Relaxed crystal structures

MgNi3Ge2 (P63/mmc), relaxed in r2SCAN:
{"group": "P6_3/mmc", "cell": {"a": 4.023, "c": 11.196}, "sites": [["Mg", "2b", 0, 0, 0.25], ["Ni", "2a", 0, 0, 0], ["Ni", "4f", "1/3", "2/3", 0.1201], ["Ge", "4f", "1/3", "2/3", 0.5972]]}

ScNi3Ge2 (P63/mmc), relaxed in r2SCAN:
{"group": "P6_3/mmc", "cell": {"a": 4.035, "c": 11.473}, "sites": [["Sc", "2b", 0, 0, 0.25], ["Ni", "2a", 0, 0, 0], ["Ni", "4f", "1/3", "2/3", 0.1155], ["Ge", "4f", "1/3", "2/3", 0.5975]]}

CaNi3Ga2 (P63/mmc), relaxed in r2SCAN:
{"group": "P6_3/mmc", "cell": {"a": 4.052, "c": 12.991}, "sites": [["Ca", "2b", 0, 0, 0.25], ["Ni", "2a", 0, 0, 0], ["Ni", "4f", "1/3", "2/3", 0.0958], ["Ga", "4f", "1/3", "2/3", 0.5868]]}
